Relaxed structures from a DFT study of these cases:
- a regular Si-Si bond with added F near the interface of SiO2 on Si(001)
- a regular Si-Si bond near the interface of SiO2 on Si(001)

They can include metastable forms and reference structures, such as a clean host or a free molecule. Learned potentials proposed many of the starting structures, and made any amorphous part.

A periodic cell (FH6O86Si166, net moment 1 μB), relaxed in r2SCAN:
259
Lattice="12.1738 0 0 0 12.1738 0 -0.3008 0.1299 29.8115" pbc="T T T"
O 6.005 6.049 0.101
Si 9.386 11.29 0.132
O 3.83 1.367 0.2
Si 2.485 8.938 0.403
Si 2.289 0.897 0.547
O 10.453 10.122 0.459
Si 9.655 3.487 0.62
Si 4.51 5.539 0.623
Si 11.739 7.68 0.594
Si 7.153 10.571 0.641
Si 5.303 1.92 0.672
Si 7.507 6.572 0.657
Si 12.083 3.826 0.817
O 9.976 0.307 1.068
Si 2.348 10.965 1.681
Si 3.543 7.327 1.813
Si 6.135 0.087 1.913
Si 7.239 8.566 1.913
Si 10.932 9.439 1.897
Si 1.228 2.382 2.033
Si 12.121 5.863 1.957
Si 4.853 3.728 2.062
Si 8.44 4.909 2.062
Si 9.708 1.417 2.224
Si 4.199 11.565 3.145
Si 1.777 6.648 3.245
Si 5.354 8.005 3.224
Si 0.529 10.421 3.155
Si 9.065 9.102 3.311
Si 7.819 0.72 3.415
Si 2.996 3.136 3.365
Si 6.658 4.275 3.421
Si 10.273 5.562 3.374
Si 11.621 1.824 3.466
Si 1.146 8.556 4.537
Si 3.588 1.209 4.59
Si 6.014 6.183 4.638
Si 4.778 9.802 4.616
Si 8.468 10.976 4.648
Si 10.904 3.708 4.706
Si 2.385 4.933 4.723
Si 9.678 7.355 4.745
Si 12.125 12.112 4.715
Si 7.223 2.484 4.802
Si 1.789 0.616 6.012
Si 5.362 1.827 6.045
Si 4.223 5.54 6.039
Si 7.827 6.742 6.048
Si 11.543 7.977 6.014
Si 2.953 9.162 5.964
Si 6.619 10.377 5.997
Si 10.273 11.559 6.047
Si 9.089 3.08 6.081
Si 0.549 4.318 6.057
Si 9.687 1.233 7.399
Si 1.16 2.459 7.37
Si 4.793 3.683 7.382
Si 8.447 4.911 7.411
Si -0.054 6.146 7.394
Si 3.586 7.363 7.378
Si 7.227 8.566 7.398
Si 10.894 9.757 7.417
Si 2.37 10.968 7.374
Si 6.011 12.187 7.39
Si 7.844 0.639 8.74
Si 11.511 1.861 8.745
Si 2.974 3.082 8.741
Si 10.287 5.527 8.748
Si 1.772 6.735 8.749
Si 4.184 11.575 8.745
Si 6.617 4.279 8.757
Si 5.409 7.947 8.762
Si 9.058 9.147 8.771
Si 0.546 10.397 8.755
Si -0.06 0.055 10.117
Si 3.576 1.248 10.091
Si 7.246 2.463 10.113
Si 10.91 3.696 10.107
Si 2.385 4.903 10.111
Si 6.001 6.1 10.13
Si 9.649 7.307 10.136
Si 1.137 8.553 10.094
Si 4.797 9.768 10.116
Si 8.452 10.998 10.104
Si 5.404 1.848 11.446
Si 2.961 9.14 11.444
Si 1.76 0.663 11.482
Si 9.074 3.106 11.467
Si 0.58 4.28 11.472
Si 4.182 5.499 11.518
Si 7.827 6.681 11.51
Si 11.491 7.928 11.458
Si 6.621 10.399 11.462
Si 10.274 11.627 11.459
Si 9.69 1.3 12.823
Si 4.816 3.641 12.848
Si -0.024 6.104 12.812
Si 7.196 8.55 12.789
Si 10.842 9.767 12.77
Si 2.344 10.963 12.771
Si 6.005 12.225 12.828
Si 1.198 2.486 12.892
Si 8.455 4.865 12.921
Si 3.541 7.348 12.855
Si 8.999 9.198 14.121
Si 0.51 10.324 14.091
Si 4.151 11.554 14.135
Si 7.838 0.746 14.161
Si 11.507 1.906 14.212
Si 10.366 5.512 14.189
Si 5.382 7.978 14.168
Si 3.061 3.015 14.29
Si 6.585 4.224 14.282
Si 1.745 6.698 14.254
Si 9.726 7.401 15.438
Si 8.377 11.065 15.439
Si -0.093 12.154 15.416
Si 5.981 6.162 15.495
Si 3.599 1.103 15.633
Si 10.936 3.713 15.641
Si 2.512 4.893 15.607
Si 1.057 8.546 15.563
Si 4.783 9.782 15.554
Si 7.155 2.387 15.75
Si 7.949 6.585 16.654
Si 10.288 11.441 16.724
Si 1.778 0.107 16.808
Si 2.837 9.358 16.821
Si 6.451 10.921 16.784
Si 8.897 3.547 16.883
Si 0.694 4.326 16.939
Si 11.254 8.463 16.891
Si 5.545 1.039 17.008
Si 4.311 5.576 17.026
O 8.298 5.057 17.129
O 10.743 9.961 17.26
O 2.331 10.827 17.325
O 0.414 5.782 17.616
H 4.8 4.351 17.729
H 10.045 0.156 17.891
O 7.849 7.613 17.918
O 1.255 0.765 18.203
O 1.061 3.353 18.2
O 3.071 8.432 18.167
O 6.9 10.152 18.179
O 9.24 3.089 18.42
O 11.341 7.842 18.4
Si 4.142 7.307 18.662
Si 11.706 6.343 18.848
Si 7.035 8.668 18.822
O 10.369 5.459 18.976
O 5.539 8.077 18.973
Si 1.589 2.088 19.053
Si 4.613 1.323 19.212
O 3.201 2.166 19.248
Si 9.666 4.141 19.588
O 4.34 11.997 19.817
O 3.699 6.731 20.138
O 5.627 2.119 20.196
O 0.395 6.333 20.193
O 7.843 8.799 20.212
O 8.382 4.629 20.409
O 0.789 1.981 20.456
O 10.757 3.415 20.495
H 2.132 10.995 20.575
O 6.04 5.699 20.777
O 10.595 0.871 21.137
O 8.003 1.456 21.083
H 2.381 7.975 21.113
O 8.733 11.13 21.115
Si 3.46 11.367 21.056
Si 11.537 2.199 21.186
Si 4.688 6.35 21.388
Si 6.554 2.018 21.517
Si 7.252 4.917 21.503
Si 8.117 9.693 21.533
Si 9.117 0.426 21.645
Si 0.51 6.949 21.679
O 4.183 10.068 21.698
O 1.688 8.048 21.777
O 6.728 3.511 22.117
O 11.29 7.651 22.077
O 3.345 0.326 22.209
O 5.072 7.684 22.205
O 3.967 5.239 22.309
O 6.704 9.839 22.291
O 9.159 9.022 22.547
O 5.859 1.067 22.641
Si 5.236 9.245 22.595
O 11.778 2.659 22.718
O 0.753 5.682 22.653
O 7.764 5.849 22.725
O 3.876 2.67 23.13
Si 4.329 1.126 23.203
O 9.946 4.563 23.175
O 9.036 0.5 23.262
Si 10.354 8.22 23.251
Si 3.837 4.213 23.555
Si 10.98 3.513 23.84
Si 8.918 5.628 23.839
O 9.702 7.01 24.121
Si 1.051 5.298 24.185
O 5.02 9.412 24.201
O 2.416 4.463 24.266
O 11.238 9.135 24.258
O 11.324 0.243 24.443
Si 9.865 0.921 24.575
O 4.242 0.463 24.686
O 10.08 2.513 24.728
O -0.131 4.331 24.741
O 5.002 4.485 24.651
O 1.702 11.98 24.975
O 1.143 6.648 25.051
O 4.843 7.032 25.116
O 8.302 5.034 25.203
Si 5.455 8.486 25.466
Si 0.223 12.15 25.609
O 7.074 8.482 25.682
Si 4.914 5.588 25.832
Si 3.092 12.269 25.768
O 9.114 0.423 25.89
Si 11.158 9.37 25.868
O 9.576 9.415 26.178
O -0.259 10.75 26.305
Si 1.112 7.366 26.497
O 2.257 8.511 26.514
O 0.314 1.305 26.577
Si 7.758 5.148 26.717
O 3.615 5.268 26.716
O 11.863 8.131 26.654
Si 8.052 9.308 26.69
O 3.331 10.99 26.722
O 2.91 1.376 26.753
O 6.22 5.633 26.756
O 7.438 10.806 26.794
O 4.815 8.943 26.885
Si 8.263 12.145 27.162
Si 3.328 9.467 27.255
O 7.677 3.691 27.406
Si 1.554 1.919 27.468
O 8.683 6.241 27.458
O 7.245 1.125 27.63
O 1.748 3.54 27.606
O 1.365 6.204 27.62
Si 2.463 5.002 27.805
O 8.122 8.655 28.171
Si 7.294 2.522 28.439
O 9.274 11.823 28.386
Si 8.737 7.244 28.747
O 3.037 9.387 28.847
O 1.263 1.223 28.908
O 5.85 2.625 29.188
H 0.038 4.184 29.23
F 9.565 4.725 29.234
H 6.082 10.525 29.193
O 3.192 5.14 29.251
O 10.274 7.502 29.273
O 8.457 2.513 29.569
O 0.69 8.455 29.801

A periodic cell (FH6O86Si166, charge +1), relaxed in r2SCAN:
259
Lattice="12.1738 0 0 0 12.1738 0 -0.3008 0.1299 29.8115" pbc="T T T"
O 6.01 6.03 0.1
Si 9.369 11.27 0.118
O 3.866 1.348 0.179
Si 2.489 8.933 0.391
Si 2.321 0.88 0.514
Si 9.741 3.635 0.498
O 10.474 10.163 0.495
Si 4.507 5.527 0.609
Si 7.511 6.558 0.638
Si 11.735 7.693 0.581
Si 7.146 10.532 0.627
Si 5.327 1.91 0.682
Si 12.13 3.829 0.807
O 9.911 0.336 1.067
Si 2.351 10.958 1.671
Si 3.545 7.318 1.8
Si 6.118 0.043 1.901
Si 12.126 5.874 1.946
Si 7.239 8.54 1.917
Si 10.939 9.437 1.916
Si 1.255 2.361 2.009
Si 4.846 3.717 2.054
Si 8.468 4.891 2.051
Si 9.72 1.116 2.445
Si 4.186 11.546 3.149
Si 1.782 6.646 3.238
Si 5.35 7.987 3.222
Si 0.538 10.419 3.157
Si 9.064 9.085 3.312
Si 2.997 3.13 3.372
Si 6.663 4.254 3.4
Si 10.282 5.566 3.371
Si 7.726 0.661 3.481
Si 11.65 1.851 3.46
Si 1.149 8.549 4.54
Si 3.587 1.199 4.589
Si 6.02 6.164 4.628
Si 4.772 9.782 4.617
Si 10.895 3.716 4.714
Si 2.381 4.93 4.72
Si 8.468 10.925 4.692
Si 12.111 12.099 4.721
Si 7.214 2.488 4.822
Si 9.679 7.346 4.753
Si 1.784 0.62 6.013
Si 4.224 5.528 6.033
Si 7.825 6.728 6.047
Si 11.545 7.969 6.016
Si 2.951 9.149 5.969
Si 6.595 10.357 6.019
Si 5.35 1.82 6.056
Si 9.089 3.067 6.089
Si 0.551 4.312 6.06
Si 10.271 11.55 6.069
Si 9.683 1.226 7.413
Si 1.157 2.457 7.379
Si 4.786 3.679 7.389
Si 8.444 4.903 7.417
Si -0.058 6.139 7.397
Si 3.587 7.35 7.378
Si 7.225 8.546 7.408
Si 10.896 9.742 7.428
Si 2.359 10.959 7.371
Si 6.004 12.18 7.399
Si 7.837 0.631 8.748
Si 2.97 3.077 8.749
Si 1.771 6.724 8.749
Si 4.172 11.571 8.747
Si 11.509 1.855 8.753
Si 6.613 4.271 8.761
Si 10.285 5.519 8.752
Si 5.402 7.936 8.768
Si 9.054 9.138 8.777
Si 0.544 10.389 8.764
Si -0.063 0.048 10.123
Si 3.57 1.242 10.097
Si 7.241 2.457 10.119
Si 10.907 3.691 10.113
Si 2.381 4.898 10.117
Si 5.998 6.091 10.136
Si 9.646 7.298 10.141
Si 1.136 8.543 10.097
Si 4.789 9.761 10.116
Si 8.448 10.989 10.109
Si 2.957 9.132 11.448
Si 1.756 0.658 11.488
Si 5.399 1.842 11.45
Si 9.07 3.101 11.471
Si 0.576 4.275 11.478
Si 4.178 5.493 11.523
Si 7.823 6.674 11.514
Si 11.488 7.921 11.46
Si 6.614 10.393 11.462
Si 10.269 11.622 11.462
Si 9.687 1.295 12.826
Si -0.028 6.098 12.815
Si 7.19 8.545 12.79
Si 10.839 9.761 12.771
Si 2.34 10.956 12.773
Si 6.001 12.219 12.831
Si 1.194 2.481 12.896
Si 4.812 3.635 12.852
Si 8.45 4.86 12.926
Si 3.538 7.343 12.859
Si 8.993 9.194 14.121
Si 0.505 10.32 14.093
Si 4.147 11.549 14.136
Si 7.833 0.743 14.162
Si 11.503 1.903 14.215
Si 10.361 5.508 14.192
Si 5.378 7.973 14.171
Si 3.056 3.011 14.293
Si 6.581 4.219 14.285
Si 1.741 6.694 14.256
Si 9.72 7.398 15.438
Si 8.373 11.062 15.438
Si -0.097 12.151 15.416
Si 5.976 6.158 15.497
Si 3.596 1.099 15.632
Si 10.932 3.71 15.644
Si 2.509 4.891 15.609
Si 1.052 8.542 15.564
Si 4.779 9.778 15.555
Si 7.151 2.382 15.752
Si 7.945 6.582 16.655
Si 10.283 11.441 16.724
Si 1.774 0.106 16.807
Si 2.832 9.355 16.821
Si 6.448 10.919 16.784
Si 8.893 3.543 16.885
Si 0.69 4.327 16.941
Si 11.248 8.461 16.891
Si 5.542 1.036 17.006
Si 4.306 5.573 17.028
O 8.294 5.053 17.125
O 10.737 9.96 17.255
O 2.327 10.826 17.321
O 0.412 5.784 17.614
H 4.795 4.346 17.727
H 10.038 0.157 17.889
O 7.845 7.612 17.915
O 1.253 0.767 18.2
O 1.057 3.353 18.2
O 3.064 8.429 18.164
O 6.898 10.151 18.176
O 9.235 3.087 18.421
O 11.333 7.841 18.397
Si 4.137 7.307 18.662
Si 11.702 6.343 18.847
Si 7.031 8.667 18.821
O 10.368 5.455 18.971
O 5.533 8.078 18.967
Si 1.588 2.089 19.052
Si 4.61 1.323 19.211
O 3.2 2.168 19.243
Si 9.663 4.14 19.588
O 4.335 11.997 19.811
O 3.693 6.734 20.137
O 5.629 2.118 20.188
O 0.391 6.34 20.192
O 7.838 8.798 20.209
O 8.379 4.632 20.407
O 0.789 1.98 20.455
O 10.754 3.413 20.495
H 2.123 11.003 20.568
O 6.035 5.704 20.774
Si 3.452 11.368 21.049
O 10.597 0.87 21.14
O 8.007 1.464 21.082
H 2.374 7.993 21.113
O 8.727 11.133 21.11
Si 11.537 2.199 21.184
Si 4.682 6.352 21.386
Si 6.555 2.022 21.511
Si 7.247 4.92 21.498
Si 8.109 9.697 21.528
Si 9.116 0.427 21.641
Si 0.506 6.957 21.677
O 4.17 10.065 21.689
O 1.683 8.056 21.78
O 6.722 3.515 22.112
O 11.286 7.658 22.078
O 3.344 0.326 22.205
O 5.065 7.685 22.207
O 3.962 5.238 22.305
O 6.695 9.844 22.284
O 9.149 9.027 22.546
O 5.861 1.07 22.635
Si 5.227 9.249 22.586
O 11.782 2.664 22.715
O 0.749 5.69 22.652
O 7.758 5.851 22.723
O 3.872 2.668 23.132
Si 4.332 1.125 23.195
O 9.946 4.57 23.171
Si 10.344 8.225 23.247
O 9.034 0.497 23.261
Si 3.832 4.212 23.548
Si 10.982 3.52 23.832
Si 8.917 5.633 23.83
O 9.695 7.016 24.121
Si 1.049 5.303 24.18
O 5.013 9.423 24.195
O 2.413 4.467 24.266
O 11.222 9.144 24.26
O 11.336 0.249 24.426
Si 9.877 0.926 24.559
O 4.997 4.488 24.645
O 4.251 0.458 24.679
O 10.082 2.518 24.72
O -0.133 4.338 24.741
O 1.709 11.979 24.969
O 1.142 6.652 25.053
O 4.854 7.042 25.109
O 8.304 5.037 25.2
Si 5.451 8.501 25.457
Si 0.228 12.152 25.596
O 7.07 8.513 25.688
Si 4.91 5.596 25.818
Si 3.099 12.273 25.757
O 9.147 0.429 25.891
Si 11.153 9.38 25.867
O 9.574 9.432 26.201
O -0.26 10.759 26.301
Si 1.105 7.374 26.492
O 2.249 8.522 26.514
O 0.318 1.308 26.567
O 2.918 1.388 26.736
Si 7.757 5.181 26.706
O 3.611 5.288 26.709
O 11.857 8.14 26.655
Si 8.043 9.341 26.692
O 3.33 11.004 26.729
O 6.211 5.625 26.754
O 7.439 10.845 26.805
O 4.811 8.951 26.88
Si 3.324 9.476 27.245
Si 8.293 12.168 27.159
Si 1.562 1.927 27.443
O 8.661 6.311 27.425
O 7.722 3.75 27.459
O 1.745 3.549 27.592
O 1.36 6.216 27.625
O 7.315 1.17 27.658
Si 2.459 5.012 27.789
O 8.099 8.707 28.189
O 9.295 11.83 28.394
Si 7.363 2.559 28.47
Si 8.724 7.288 28.728
O 3.04 9.391 28.844
O 1.284 1.233 28.893
F 9.664 4.862 29.149
H 0.091 4.194 29.225
O 3.19 5.131 29.241
H 6.065 10.505 29.185
O 5.935 2.631 29.25
O 10.257 7.552 29.269
O 8.564 2.582 29.585
O 0.686 8.464 29.798

A periodic cell (FH6O86Si166, charge +1), relaxed in HSE06:
259
Lattice="12.1738 0 0 0 12.1738 0 -0.3008 0.1299 29.8115" pbc="T T T"
O 1.055 8.344 0.024
Si 9.345 11.265 0.124
O 3.821 1.393 0.224
O 5.882 6.064 0.281
Si 2.533 8.989 0.428
Si 2.267 0.942 0.544
O 10.363 10.064 0.467
Si 11.83 7.694 0.626
Si 7.093 10.592 0.629
Si 5.296 1.932 0.698
Si 4.352 5.53 0.737
Si 11.898 3.911 0.779
Si 9.557 3.276 0.946
O 9.865 0.283 1.066
Si 7.212 6.553 1.085
Si 2.329 11.004 1.698
Si 6.098 0.091 1.944
Si 3.48 7.361 1.895
Si 10.901 9.42 1.898
Si 1.101 2.421 1.976
Si 12.079 5.879 2.007
Si 7.156 8.671 2.018
Si 4.776 3.701 2.114
Si 8.378 4.875 2.189
Si 9.65 1.381 2.265
Si 0.503 10.414 3.16
Si 4.163 11.566 3.172
Si 1.726 6.651 3.311
Si 5.286 8.005 3.313
Si 2.885 3.115 3.362
Si 10.241 5.56 3.44
Si 9.053 9.084 3.357
Si 7.786 0.677 3.464
Si 11.574 1.772 3.476
Si 6.571 4.232 3.504
Si 3.525 1.204 4.602
Si 1.093 8.561 4.572
Si 10.872 3.668 4.72
Si 2.343 4.911 4.748
Si 5.97 6.167 4.695
Si 4.725 9.817 4.673
Si 8.435 10.951 4.692
Si 12.11 12.092 4.738
Si 9.634 7.343 4.804
Si 7.175 2.437 4.852
Si 1.758 0.59 6.042
Si 2.901 9.156 6.001
Si 6.585 10.358 6.035
Si 5.3 1.808 6.07
Si 9.051 3.065 6.099
Si 0.507 4.298 6.076
Si 4.171 5.521 6.074
Si 7.784 6.727 6.094
Si 11.505 7.976 6.053
Si 10.249 11.549 6.068
Si 9.658 1.222 7.414
Si 1.127 2.442 7.386
Si 4.757 3.666 7.407
Si 8.415 4.892 7.434
Si 12.084 6.131 7.41
Si 3.543 7.351 7.401
Si 7.186 8.552 7.434
Si 10.859 9.754 7.446
Si 2.336 10.958 7.41
Si 5.97 12.174 7.411
Si 7.811 0.629 8.748
Si 11.479 1.849 8.759
Si 2.938 3.066 8.757
Si 6.584 4.263 8.773
Si 10.256 5.515 8.764
Si 1.733 6.719 8.766
Si 5.368 7.93 8.783
Si 9.024 9.136 8.79
Si 0.511 10.387 8.78
Si 4.155 11.556 8.77
Si -0.09 0.047 10.131
Si 3.549 1.235 10.102
Si 7.221 2.45 10.122
Si 10.884 3.685 10.115
Si 2.356 4.889 10.121
Si 5.971 6.084 10.14
Si 9.621 7.296 10.146
Si 1.106 8.541 10.106
Si 4.768 9.753 10.133
Si 8.421 10.989 10.112
Si 5.381 1.835 11.449
Si 1.734 0.652 11.487
Si 9.049 3.095 11.469
Si 0.553 4.267 11.478
Si 4.154 5.485 11.523
Si 7.799 6.668 11.513
Si 11.463 7.918 11.464
Si 2.932 9.126 11.452
Si 6.596 10.386 11.467
Si 10.244 11.616 11.463
Si 9.668 1.289 12.819
Si 4.797 3.628 12.845
Si -0.045 6.095 12.807
Si 7.176 8.539 12.788
Si 10.819 9.758 12.771
Si 2.318 10.952 12.769
Si 5.986 12.214 12.826
Si 1.178 2.474 12.892
Si 8.431 4.855 12.918
Si 3.52 7.336 12.855
Si 8.977 9.188 14.116
Si 0.488 10.314 14.088
Si 4.131 11.543 14.12
Si 7.819 0.739 14.154
Si 11.487 1.887 14.203
Si 10.344 5.505 14.176
Si 1.726 6.686 14.244
Si 5.363 7.967 14.162
Si 3.045 3.001 14.279
Si 6.564 4.215 14.276
Si 9.71 7.392 15.427
Si 8.365 11.06 15.427
Si -0.109 12.142 15.416
Si 5.968 6.153 15.487
Si 4.763 9.776 15.534
Si 3.588 1.089 15.614
Si 10.92 3.703 15.611
Si 2.505 4.884 15.586
Si 1.044 8.535 15.551
Si 7.138 2.381 15.736
Si 7.937 6.577 16.646
Si 10.274 11.421 16.719
Si 1.777 0.091 16.79
Si 2.826 9.344 16.808
Si 6.431 10.921 16.754
Si 8.889 3.542 16.853
Si 0.682 4.31 16.898
Si 11.245 8.447 16.875
Si 5.532 1.036 16.987
Si 4.298 5.563 17.011
O 8.292 5.048 17.11
O 10.726 9.939 17.242
O 2.32 10.811 17.305
O 0.401 5.771 17.557
H 4.784 4.336 17.707
H 10.029 0.125 17.892
O 7.836 7.61 17.904
O 3.07 8.411 18.146
O 6.873 10.147 18.143
O 1.284 0.764 18.184
O 1.05 3.343 18.16
O 9.254 3.074 18.379
O 11.345 7.822 18.38
Si 4.141 7.293 18.648
Si 11.721 6.323 18.807
Si 7.021 8.673 18.795
Si 1.6 2.096 19.019
O 10.394 5.434 18.956
O 5.533 8.068 18.954
Si 4.613 1.345 19.198
O 3.21 2.201 19.22
Si 9.678 4.12 19.548
O 4.314 12.036 19.817
O 0.442 6.292 20.132
O 3.714 6.721 20.134
O 5.644 2.118 20.183
O 7.828 8.841 20.182
O 8.386 4.617 20.349
O 0.798 1.978 20.419
O 10.745 3.384 20.473
H 2.129 11.043 20.656
O 6.071 5.74 20.751
H 2.392 8.024 21.037
O 8.028 1.485 21.089
O 8.719 11.161 21.142
Si 3.475 11.418 21.081
O 10.614 0.863 21.158
Si 11.555 2.191 21.159
Si 7.279 4.934 21.447
Si 4.718 6.366 21.375
Si 6.575 2.045 21.5
Si 8.133 9.703 21.511
Si 0.562 6.943 21.597
Si 9.129 0.45 21.662
O 1.666 8.113 21.66
O 4.234 10.12 21.681
O 11.308 7.569 22.001
O 6.741 3.545 22.08
O 3.397 0.373 22.243
O 5.068 7.708 22.193
O 4.061 5.249 22.336
O 6.749 9.804 22.328
O 9.229 9.027 22.465
O 0.899 5.715 22.596
Si 5.252 9.265 22.576
O 5.901 1.114 22.651
O 11.829 2.673 22.68
O 7.832 5.864 22.652
O 10.038 4.606 23.119
Si 4.385 1.164 23.236
O 3.937 2.709 23.225
Si 10.414 8.214 23.158
O 9.053 0.552 23.282
Si 3.929 4.261 23.607
Si 11.059 3.551 23.791
Si 8.987 5.652 23.754
Si 1.14 5.355 24.138
O 9.736 7.045 24.074
O 11.362 9.121 24.12
O 4.986 9.436 24.176
O 2.517 4.561 24.321
O 11.343 0.295 24.442
Si 9.894 0.992 24.576
O 4.31 0.483 24.715
O 10.146 2.58 24.703
O -0.043 4.378 24.672
O 5.088 4.545 24.713
O 1.759 12.059 24.94
O 1.187 6.721 24.986
O 8.363 5.035 25.108
O 4.842 7.079 25.186
Si 5.449 8.55 25.446
O 7.081 8.564 25.577
Si 0.278 12.201 25.566
Si 11.246 9.413 25.711
Si 3.132 0.143 25.769
O 9.142 0.534 25.915
Si 5.008 5.645 25.894
O 9.641 9.53 25.911
O -0.171 10.763 26.206
Si 1.146 7.41 26.438
O 2.275 8.563 26.529
Si 8.153 9.36 26.483
O 0.356 1.331 26.562
Si 7.835 5.069 26.613
O 11.874 8.165 26.563
O 6.392 5.779 26.729
O 3.313 11.043 26.745
O 2.948 1.424 26.751
O 7.529 10.816 26.782
O 3.778 5.268 26.858
O 4.843 9.034 26.871
O 7.551 3.611 27.219
Si 8.329 12.17 27.175
Si 3.347 9.519 27.265
O 8.982 5.915 27.446
Si 1.587 1.954 27.456
O 1.414 6.227 27.532
O 1.774 3.577 27.602
O 7.295 1.092 27.737
Si 2.498 5.031 27.807
O 8.409 8.515 27.859
Si 7.303 2.556 28.414
Si 9.156 7.209 28.363
O 9.324 11.784 28.388
O 1.282 1.257 28.889
O 3.083 9.408 28.864
O 5.906 2.632 29.248
H -0.2 4.27 29.172
O 10.506 7.414 29.164
H 6.01 10.457 29.207
O 3.087 5.185 29.315
O 8.556 2.819 29.391
F 8.028 6.764 29.53
